Relaxed crystal structures

Er4Zr3O12 (P-1), relaxed in r2SCAN:
{"group": "P-1", "cell": {"a": 6.275, "b": 6.321, "c": 6.484, "alpha": 99.88, "beta": 98.72, "gamma": 99.51}, "sites": [["Er", "2i", 0.3045, 0.1348, 0.6107], ["Er", "2i", 0.388, 0.6991, 0.8652], ["Zr", "1a", 0, 0, 0], ["Zr", "2i", 0.1513, 0.6039, 0.3282], ["O", "2i", 0.0286, 0.6776, 0.8878], ["O", "2i", 0.079, 0.9169, 0.3087], ["O", "2i", 0.1733, 0.4297, 0.5747], ["O", "2i", 0.3155, 0.0675, 0.94], ["O", "2i", 0.4145, 0.8129, 0.5669], ["O", "2i", 0.4157, 0.5826, 0.1787]]}
